Relaxed structures: amorphous Ge17In12Te71

A learned potential made each cell by melting and quenching, and DFT then relaxed it at 0 K.

A cell of the glass, with its volume free (Ge17In12Te71), relaxed in r2SCAN+rVV10:
100
Lattice="15.0511 0 0 0 15.0511 0 0 0 15.0511" pbc="T T T"
Te 9.087 7.873 0.209
In 13.4 8.081 0.326
Ge 0.626 3.406 0.687
Te 2.816 5.28 0.662
Te 0.498 9.745 0.986
In 10.596 0.101 1.094
Te 2.731 12.851 1.081
Ge 2.063 0.449 1.152
Ge 4.483 1.21 1.27
Te 11.217 9.636 1.261
Ge 14.705 14.594 1.449
Ge 4.858 3.737 1.495
Te 9.569 5.373 1.508
Ge 13.378 11.472 1.731
Te 13.519 5.654 1.755
Te 8.33 1.651 1.869
Te 12.874 1.501 2.057
Te 4.677 8.206 2.34
Te 7.025 11.722 2.34
In 7.436 8.909 2.411
Te 10.657 12.802 2.591
Te 1.493 2.251 3.05
Te 5.91 0.257 3.274
In 11.332 6.73 3.477
In 0.559 8.504 3.535
Te 14.776 12.941 3.497
Te 1.71 5.876 3.555
Ge 4.36 11.273 3.685
Te 9.638 3.094 3.937
Te 5.482 4.244 3.997
Ge 4.178 6.516 4.311
Te 12.885 9.056 4.402
Te 3.541 13.974 4.45
Ge 11.841 1.525 4.637
Te 8.67 7.899 4.739
Ge 10.774 14.146 4.809
Ge 7.841 11.751 4.881
Te 13.521 3.728 5.066
Ge 9.898 10.279 5.087
Te 1.774 10.474 5.181
Te 8.324 14.191 5.743
Te 11.343 5.139 5.881
Te 5.666 10.965 6.122
Te 14.641 0.258 6.227
Te 2.514 3.329 6.495
Te 12.085 12.569 6.535
Te 0.117 6.872 6.863
Te 4.276 7.247 6.916
Te 4.638 13.756 7.022
Te 6.616 2.128 7.111
Ge 1.968 8.692 7.085
Te 12.956 8.629 7.189
Te 10.781 1.596 7.323
Te 7.098 4.869 7.274
In 14.929 2.731 7.618
Ge 4.088 1.395 7.651
Te 10.169 10.394 7.81
Ge 12.641 14.836 7.78
In 3.634 4.639 8.8
Te 8.604 8.207 8.922
Te 1.018 10.444 8.996
Te 13.221 4.564 9.258
Te 4.799 9.446 9.524
Te 10.606 3.313 9.746
Te 6.777 12.684 9.655
Te 8.927 14.386 9.76
Te 6.229 5.178 9.915
Te 0.869 1.133 10.025
Te 1.786 6.369 10.061
Te 3.63 2.091 10.239
Te 13.142 14.838 10.283
Te 14.239 8.892 10.441
Te 7.831 1.767 10.484
In 7.385 10.088 10.771
Te 10.624 7.619 11.01
In 2.997 10.74 11.234
Te 11.626 12.278 11.247
In 14.395 3.142 11.419
In 4.302 7.223 11.465
Te 2.475 13.385 11.874
Te 9.619 5.088 12.031
Te 13.843 10.987 12.274
Te 1.181 5.08 12.422
Te 9.567 10.808 12.676
Te 12.985 6.972 12.877
Te 6.702 8.027 12.862
Te 4.14 4.544 13.116
Te 2.468 8.733 13.2
Te 10.383 0.111 13.306
Te 8.508 2.315 13.32
Te 5.662 11.387 13.383
Te 12.854 2.458 13.637
Te 8.296 13.194 13.721
Te 1.586 1.526 13.907
Ge 4.051 13.375 13.938
Te 5.609 0.437 14.036
In 11.66 4.917 14.384
Ge 4.832 9.14 14.53
Te 6.514 4.764 14.746
Te 13.414 13.153 14.672

A cell of the glass, with its volume free (Ge17In12Te71), relaxed in r2SCAN+rVV10:
100
Lattice="15.0654 0 0 0 15.0654 0 0 0 15.0654" pbc="T T T"
Te 6.767 0.993 0.202
Te 2.51 1.045 0.629
Ge 4.661 2.619 0.562
Te 13.79 0.629 0.682
Te 0.956 9.463 0.669
Te 14.599 3.914 0.803
In 0.524 12.287 0.953
Te 12.915 13.05 1.344
Te 10.515 7.184 1.638
In 10.832 4.372 1.697
Te 7.004 7.388 1.739
Te 4.294 8.066 1.753
Te 13.177 8.247 1.767
Te 7.51 11.656 1.908
Te 4.267 12.459 1.866
Te 4.325 4.364 2.511
Te 10.075 14.936 2.729
Te 8.115 3.853 2.808
In 1.394 4.288 2.861
Te 10.494 10.936 3.233
Te 1.83 13.188 3.215
Te 6.08 0.227 3.315
In 12.707 1.067 3.251
Ge 7.099 9.521 3.428
Te 12.698 3.811 3.741
Ge 8.338 1.42 3.928
Te 4.511 9.505 4.137
Te 1.167 6.75 4.299
Te 12.845 9.675 4.277
Te 13.705 13.709 4.353
In 4.474 2.238 4.48
Te 1.565 1.98 4.605
Ge 10.348 13.187 4.914
Te 7.641 12.413 4.968
Ge 8.814 9.906 5.252
In 7.634 4.844 5.419
Te 11.44 7.354 5.564
Te 1.091 10.528 5.675
Te 3.373 5.581 5.991
Te 6.754 7.486 6.108
Te 3.966 14.293 6.162
In 14.142 6.792 6.284
Te 8.464 1.166 6.532
Ge 1.688 3.635 6.709
Te 5.536 3.466 6.786
Te 14.561 14.879 6.916
Te 11.188 1.342 7.005
Te 10.033 5.024 7
In 1.618 12.941 6.965
Te 14.307 4.201 7.382
Te 5.724 10.858 7.448
Te 14.939 9.096 7.756
Te 10.7 10.458 7.852
Ge 8.331 6.747 8.038
Te 2.734 1.92 8.396
Te 3.621 9.32 8.449
Ge 4.82 13.181 8.357
Te 8.856 12.704 8.66
Te 13.506 12.96 8.686
In 11.12 14.457 9.087
Ge 9.413 8.588 9.237
Te 6.864 5.422 9.717
Te 2.161 6.076 9.742
Te 2.543 12.905 9.691
Te 6.608 14.487 9.698
In 4.877 7.328 10.028
Te 14.457 2.205 10.284
Te 3.302 3.632 10.576
Te 11.137 4.705 10.585
Te 11.504 7.669 10.648
Te 12.031 10.778 10.577
Te 7.618 9.428 10.878
Te 8.176 2.437 11.133
Te 0.685 9.373 11.15
Ge 3.304 10.444 11.063
In 9.329 11.638 11.411
Te 4.332 0.649 11.696
Te 11.356 0.022 11.836
Te 13.751 4.378 11.866
Te 0.149 0.278 12.102
Ge 1.787 7.055 12.286
Ge 9.581 4.038 12.689
Te 4.307 7.948 12.746
Ge 6.3 2.031 12.853
Te 9.041 14.013 12.9
Ge 2.162 1.643 13.094
Te 5.864 12.017 13.198
Te 12.895 11.477 13.306
Te 8.286 6.093 13.514
Ge 14.561 9.471 13.529
Te 1.281 4.147 13.579
Te 5.092 4.241 13.605
In 10.591 7.708 13.696
Te 1.992 12.788 13.651
Te 13.413 7.118 13.894
Te 10.089 10.466 14.17
Te 10.931 2.719 14.483
Te 7.221 9.896 14.606
Ge 3.702 10.772 14.664
Ge 4.329 14.108 14.669

A cell of the glass, with its volume free (Ge17In12Te71), relaxed in r2SCAN+rVV10:
100
Lattice="15.1239 0 0 0 15.1239 0 0 0 15.1239" pbc="T T T"
Te 10.383 1.269 0.053
Ge 12.225 8.803 0.231
Te 1.697 8.782 0.539
Te 3.709 14.977 0.466
Te 4.473 4.609 0.71
Te 7.772 12.56 0.671
Te 3.183 11.103 0.797
Ge 10.682 12.239 0.933
Te 14.981 14.087 0.959
Te 12.162 4.684 1.09
Te 9.858 9.53 1.213
Te 5.972 8.343 1.331
Te 7.961 1.736 1.412
Te 13.69 6.943 1.378
Te 13.428 10.871 1.359
In 3.248 6.899 1.906
Ge 1.827 2.751 2.114
Ge 5.888 10.925 2.44
Ge 7.856 14.366 2.559
In 4.083 0.698 3.08
Te 14.909 1.228 3.121
Te 1.076 5.147 3.11
Te 8.487 5.987 3.188
Ge 10.89 4.932 3.376
Te 11.685 9.816 3.525
Te 10.12 14.057 3.872
Te 5.196 3.098 4.079
Te 5.959 14.032 4.301
Te 10.824 2.596 4.432
Te 7.806 9.841 4.399
Te 1.693 14.753 4.366
Te 3.675 11.053 4.55
Te 4.415 6.89 4.557
Te 0.268 8.445 4.698
Te 12.301 6.366 5.126
Te 14.841 11.133 5.131
Ge 2.728 4.605 5.28
Ge 2.748 8.737 5.284
In 9.142 12.044 5.562
Te 8.061 5.985 5.934
Ge 1.678 1.805 5.986
Te 13.347 3.873 6.297
In 5.855 10.626 6.276
Ge 10.187 7.741 6.377
Te 13.138 13.587 6.688
In 9.638 3.664 6.766
In 5.288 2.644 6.866
Te 11.408 11.077 7.018
Te 10.855 15.121 6.995
Te 7.816 1.397 7.213
Te 0.584 5.179 7.179
Te 14.568 1.049 7.306
Te 1.314 12.055 7.364
Te 7.175 12.846 7.552
Te 2.724 8.18 7.877
Te 3.311 0.908 7.969
Te 4.575 4.95 8.26
Te 5.317 9.136 8.561
Te 13.676 8.787 8.776
Ge 0.891 9.933 8.813
Te 10.816 7.127 8.941
In 2.293 3.506 8.998
Te 11.688 1.354 9.377
In 10.433 4.246 9.377
Te 7.885 10.891 9.47
Te 10.633 11.703 9.664
Ge 7.781 1.51 9.865
Te 14.711 6.548 10.019
Te 3.232 12.401 10.03
Te 13.631 12.787 10.191
In 14.941 0.336 10.339
Te 7.665 4.063 10.386
Te 5.813 15.062 10.487
Te 8.229 7.44 10.552
Te 0.478 3.054 11.014
Te 2.001 10.191 11.149
Te 9.79 0.316 11.181
Te 2.175 14.381 11.8
Te 5.594 7.429 12.032
Te 11.57 4.162 12.068
Te 4.656 2.767 12.446
Te 2.33 6.098 12.378
In 9.994 6.563 12.631
Te 12.062 8.604 12.734
Ge 13.104 13.179 12.725
Te 7.189 14.144 12.731
Te 14.685 7.113 12.807
Te 13.265 0.676 12.983
Ge 9.356 2.735 12.985
Te 10.695 12.43 13.278
In 6.175 5.037 13.418
Te 8.592 9.878 13.506
Te 4.563 11.21 13.566
Ge 2.795 4.069 13.866
Ge 0.695 0.476 13.997
Ge 6.175 9.171 13.997
Te 15.018 12.001 14.081
In 5.985 0.948 14.427
Te 8.618 5.244 14.727
Te 0.546 3.1 14.887

A cell of the glass, with its volume free (Ge17In12Te71), relaxed in r2SCAN+rVV10:
100
Lattice="15.1628 0 0 0 15.1628 0 0 0 15.1628" pbc="T T T"
Te 3.748 2.813 0.069
Te 5.047 10.261 0.083
Te 2.589 11.528 0.061
In 10.108 2.621 0.3
Ge 9.166 5.713 0.414
Te 7.349 2.044 0.625
Ge 2.057 4.689 0.576
Te 0.095 1.299 0.828
Te 8.143 8.27 0.94
Te 14.934 8.135 1.111
Te 13.826 12.252 1.287
Te 3.003 14.312 1.403
Te 3.24 6.781 1.691
In 11.242 13.588 1.66
Te 11.473 6.058 1.881
Te 0.106 3.812 2.097
Te 9.117 11.775 2.112
Te 7.026 4.816 2.382
Ge 10.402 8.932 2.414
Te 3.65 1.836 2.672
Te 11.535 3.178 2.672
Te 5.307 13.251 2.712
In 6.366 0.815 2.92
In 14.472 14.672 2.878
Ge 7.162 7.382 3.227
Te 11.846 0.213 3.759
Te 5.241 9.057 3.891
Te 2.043 9.87 4.017
Te 12.689 10.732 3.959
Te 3.336 5.202 4.219
Te 9.124 8.321 4.741
Te 14.169 6.607 4.789
Te 8.7 12.427 4.804
Te 8.303 1.317 4.962
In 7.822 4.157 5.008
Ge 15.152 11.06 5.075
In 3.638 13.545 5.053
Te 0.687 13.655 5.218
In 1.652 7.301 5.329
Te 10.256 5.487 5.6
Te 0.783 2.442 5.846
Ge 11.05 11.801 5.801
Te 4.118 1.007 6.017
Te 5.409 5.178 6.281
In 14.125 4.466 6.54
Te 11.631 3.115 6.569
In 5.135 8.153 6.557
Te 4.526 11.595 6.889
In 6.618 0.333 7.069
Te 12.341 13.696 7.069
Te 14.729 10.005 7.471
Te 10.681 10.163 7.814
Te 2.692 7.762 7.88
Te 6.842 12.785 7.89
Ge 0.724 1.569 8.276
Te 11.266 6.756 8.433
Te 7.209 8.505 8.428
Te 2.398 14.66 8.382
Ge 12.827 11.533 8.492
Te 7.148 5.838 9.049
Ge 1.705 10.87 9.097
Te 13.479 1.195 9.176
Te 15.085 5.239 9.183
Te 10.777 4.108 9.274
Te 6.963 1.786 9.425
Te 3.921 3.677 9.414
Ge 1.46 3.233 9.933
Te 0.53 13.289 9.924
Te 9.605 1.146 10.045
Te 13.003 7.404 10.547
Ge 4.75 14.419 10.488
Ge 4.979 5.712 10.674
Te 4.241 11.636 10.7
Ge 13.43 3.472 10.785
Te 9.695 13.617 10.771
Ge 13.305 11.213 10.941
Te 4.008 7.98 11.41
Te 0.406 9.931 11.403
Te 11.439 9.477 11.527
Te 7.983 10.558 11.692
Ge 9.951 4.821 11.782
Te 0.604 2.572 12.28
Te 12.696 13.397 12.268
In 1.998 12.396 12.41
Te 7.896 3.308 12.489
Te 6.962 7.815 12.486
Te 3.178 15.113 12.601
In 5.79 11.754 13.046
Te 5.847 5.068 13.112
Te 9.702 7.056 13.121
Te 6.021 14.567 13.235
Te 11.777 3.671 13.332
Te 1.23 5.505 13.347
Ge 8.857 13.893 13.326
Te 9.592 11.337 13.848
Te 14.826 13.598 14.08
Te 1.938 8.091 14.398
Te 13.011 8.817 14.37
Te 10.993 15.157 14.491
Ge 13.403 6.136 14.948

A cell of the glass, with its volume free (Ge17In12Te71), relaxed in r2SCAN+rVV10:
100
Lattice="15.2303 0 0 0 15.2303 0 0 0 15.2303" pbc="T T T"
In 2.518 4.668 0.157
Te 8.398 0.142 0.251
Te 0.029 11.652 0.397
Te 5.646 10.718 0.458
Te 12.915 6.572 0.767
Te 12.133 1.804 1.023
Ge 8.089 9.817 1.022
Te 0.241 3.324 1.208
Te 1.807 8.855 1.295
Te 4.92 5.457 1.448
Te 3.753 1.354 1.536
Te 8.109 2.645 1.498
Ge 6.044 13.261 1.463
Te 9.575 11.668 2.119
Te 12.584 13.977 2.208
Ge 14.719 7.795 2.265
Te 3.807 12.06 2.446
Te 7.864 7.836 2.703
Ge 10.358 2.263 2.802
Ge 14.178 11.965 2.78
Te 3.833 7.523 2.964
Te 1.966 14.477 3.039
Ge 5.476 2.916 3.345
Te 13.268 9.584 3.485
Te 0.194 5.852 3.828
Te 11.118 4.413 4.085
Te 2.8 3.11 4.243
Te 7.741 12.074 4.239
Te 9.472 0.269 4.337
Te 9.886 8.307 4.605
Te 5.714 0.413 4.739
Te 0.329 12.895 4.815
Te 1.794 9.408 4.941
Ge 3.121 0.667 5.002
Te 13.63 0.931 5.04
In 4.388 10.548 5.125
Te 7.185 4.567 5.185
Ge 2.421 6.751 5.188
Te 11.707 12.034 5.612
Ge 9.343 10.659 5.731
Ge 12.511 3.165 5.902
In 8.66 2.383 6.081
Te 6.027 8.436 6.089
Te 5.278 12.73 6.642
In 11.294 14.752 6.592
Te 12.372 8.057 6.763
Te 14.369 4.715 6.927
Te 2.37 14.901 7.288
In 15.085 0.86 7.497
Te 6.599 1.05 7.589
In 5.733 3.873 7.558
Te 10.887 2.291 7.867
In 12.798 10.621 7.852
Te 0.424 11.168 8.06
Te 3.063 3.598 8.254
Te 10.311 6.955 8.272
Te 8.795 10.666 8.277
Te 2.508 7.821 8.381
In 5.135 9.186 8.613
Te 8.956 13.491 8.755
Te 13.114 14.564 9.002
Te 14.508 3.066 9.108
Te 4.397 11.835 9.114
Te 7.213 5.513 9.284
Ge 3.101 5.693 9.725
Ge 14.982 12.977 9.84
Te 8.246 1.196 10.217
Te 11.455 5.331 10.189
Te 14.515 7.413 10.339
In 1.195 9.523 10.397
Te 11.872 10.552 10.548
Te 1.807 14.395 10.628
Ge 5.257 5.994 10.879
In 10.186 12.829 11.249
Te 5.451 8.533 11.372
Te 1.255 5.454 11.564
Te 6.312 15.051 11.649
Te 9.078 8.367 11.932
Te 14.239 11.496 11.91
Te 3.138 10.547 12.206
Te 15.03 1.926 12.393
Ge 11.074 6.749 12.366
Te 9.03 3.247 12.489
Te 12.061 14.506 12.67
Te 2.951 3.296 12.878
Te 5.541 4.362 12.88
Te 13.519 7.667 12.978
Te 8.084 12.218 13.029
Te 1.658 12.913 12.979
Te 12.814 3.52 13.053
Ge 6.388 1.311 13.864
In 10.548 1.349 13.922
Ge 9.18 10.03 13.977
Te 1.99 7.302 14.21
Te 10.198 5.205 14.312
Ge 14.561 5.179 14.312
Te 4.551 14.67 14.824
Te 0.265 0.951 14.935
Te 11.587 10.197 14.91
In 12.638 12.802 14.886

A cell of the glass, with its volume free (Ge17In12Te71), relaxed in r2SCAN+rVV10:
100
Lattice="15.1362 0 0 0 15.1362 0 0 0 15.1362" pbc="T T T"
Te 12.472 1.943 0.078
Te 2.605 12.092 0.539
Ge 9.821 1.416 0.637
Te 11.917 6.245 0.585
Ge 4.312 3.265 0.686
Te 12.849 10.499 1.019
Te 2.158 1.659 1.221
In 3.893 14.487 1.226
Te 14.167 12.888 1.468
In 9.697 4.679 1.592
Te 3.84 5.845 1.562
Te 0.902 8.578 1.798
Te 9.103 10.862 2.297
Te 8.111 6.89 2.386
Te 6.195 2.795 2.518
Te 12.027 14.206 2.591
Te 14.718 4.323 2.839
Te 5.101 9.284 2.858
Ge 6.035 5.326 2.993
Te 13.793 1.381 3.079
Te 8.544 14.89 3.118
Ge 11.53 10.515 3.323
Ge 2.64 9.24 3.576
In 2.006 5.352 3.744
Te 4.725 14.644 3.903
In 2.502 1.136 4.05
Te 10.196 3.643 4.225
In 14.566 8.755 4.236
Te 11.886 8.037 4.266
Te 2.137 11.711 4.272
Te 8.456 12.402 4.566
In 11.411 12.666 5.126
Ge 9.173 1.306 5.172
In 8.821 6.208 5.265
Te 0.061 0.402 5.392
Te 3.109 3.431 5.534
Te 13.75 4.917 5.536
Te 1.836 7.583 5.527
In 5.858 8.677 5.512
Te 5.91 5.774 5.601
Te 14.794 11.298 5.555
Te 8.592 9.153 5.993
Te 4.875 12.17 6.155
Te 11.251 0.245 6.294
In 0.459 3.074 6.602
Te 7.409 2.248 6.814
Te 4.241 9.8 7.477
Te 11.923 11.15 7.47
Te 2.337 13.475 7.611
Te 7.198 12.716 7.776
Te 9.733 5.917 8.077
Te 12.641 5.67 8.316
In 6.302 0.132 8.372
Te 3.6 0.754 8.549
Te 6.682 6.647 8.69
Te 14.056 8.098 8.658
Ge 8.73 8.45 8.674
Te 10.85 2.249 8.864
Te 3.168 4.925 8.944
Te 13.635 0.885 9.303
In 12.823 13.029 9.311
Te 0.836 3.367 9.392
Te 1.192 10.381 9.68
Te 0.465 13.767 9.724
Te 10.068 14.493 9.72
Te 2.43 7.769 9.782
Te 5.11 3.24 9.956
Te 6.637 10.415 10.848
Ge 4.779 8.451 11
Te 7.016 0.811 11.182
In 12.975 8.829 11.156
Te 9.336 12.067 11.175
Te 9.975 3.158 11.467
Ge 12.525 4.421 11.481
Te 4.358 12.815 11.517
Te 6.485 6.533 11.643
Te 11.029 6.776 11.598
Te 12.573 11.63 11.907
Ge 10.728 0.643 11.969
Te 0.393 5.836 11.996
Te 13.322 1.008 12.166
Ge 1.377 10.123 12.268
Te 2.776 14.94 12.443
Ge 4.963 1.099 12.827
Ge 7.483 13.601 12.88
Te 4.509 3.621 13.078
Te 14.829 8.25 13.257
Te 15.089 12.043 13.309
Ge 7.519 9.707 13.386
Te 3.64 8.99 13.483
Ge 4.351 11.569 13.842
Ge 9.806 6.958 14.041
Ge 12.74 4.299 14.057
Te 10.029 9.665 14.138
Te 9.933 14.402 14.064
Te 0.232 4.294 14.276
Te 6.255 7.663 14.412
Te 8.623 3.456 14.461
Te 6.176 0.242 14.985
Te 6.685 11.576 15.027
